Relaxed crystal structures

Ni20Al3B6 (Fm-3m), relaxed in r2SCAN:
{"group": "Fm-3m", "cell": {"a": 10.38}, "sites": [["Ni", "32f", 0.3825, 0.3825, 0.3825], ["Ni", "48h", 0, 0.1692, 0.1692], ["Al", "4a", 0, 0, 0], ["Al", "8c", 0.25, 0.25, 0.25], ["B", "24e", 0.274, 0, 0]]}

Nb3Ni20B6 (Fm-3m), relaxed in r2SCAN:
{"group": "Fm-3m", "cell": {"a": 10.501}, "sites": [["Ni", "32f", 0.3842, 0.3842, 0.3842], ["Ni", "48h", 0, 0.1718, 0.1718], ["Nb", "4a", 0, 0, 0], ["Nb", "8c", 0.25, 0.25, 0.25], ["B", "24e", 0.2669, 0, 0]]}

Nb3Ni20Be6 (Fm-3m), relaxed in r2SCAN:
{"group": "Fm-3m", "cell": {"a": 10.679}, "sites": [["Ni", "32f", 0.3804, 0.3804, 0.3804], ["Ni", "48h", 0, 0.1719, 0.1719], ["Nb", "4a", 0, 0, 0], ["Nb", "8c", 0.25, 0.25, 0.25], ["Be", "24e", 0.2708, 0, 0]]}

Hf3Ni20B6 (Fm-3m), relaxed in r2SCAN:
{"group": "Fm-3m", "cell": {"a": 10.572}, "sites": [["Ni", "32f", 0.386, 0.386, 0.386], ["Ni", "48h", 0, 0.1723, 0.1723], ["Hf", "4a", 0, 0, 0], ["Hf", "8c", 0.25, 0.25, 0.25], ["B", "24e", 0.2672, 0, 0]]}

Pa3Ni20B6 (Fm-3m), relaxed in r2SCAN:
{"group": "Fm-3m", "cell": {"a": 10.759}, "sites": [["Ni", "32f", 0.3868, 0.3868, 0.3868], ["Ni", "48h", 0, 0.1728, 0.1728], ["Pa", "4a", 0, 0, 0], ["Pa", "8c", 0.25, 0.25, 0.25], ["B", "24e", 0.2702, 0, 0]]}

Ni20Be3B6 (Fm-3m), relaxed in r2SCAN:
{"group": "Fm-3m", "cell": {"a": 10.247}, "sites": [["Ni", "32f", 0.379, 0.379, 0.379], ["Ni", "48h", 0, 0.1674, 0.1674], ["Be", "4a", 0, 0, 0], ["Be", "8c", 0.25, 0.25, 0.25], ["B", "24e", 0.2761, 0, 0]]}

Nb3Ni12Rh8B6 (Fm-3m), relaxed in r2SCAN:
{"group": "Fm-3m", "cell": {"a": 10.896}, "sites": [["Rh", "32f", 0.3791, 0.3791, 0.3791], ["Ni", "48h", 0, 0.1676, 0.1676], ["Nb", "4a", 0, 0, 0], ["Nb", "8c", 0.25, 0.25, 0.25], ["B", "24e", 0.2625, 0, 0]]}
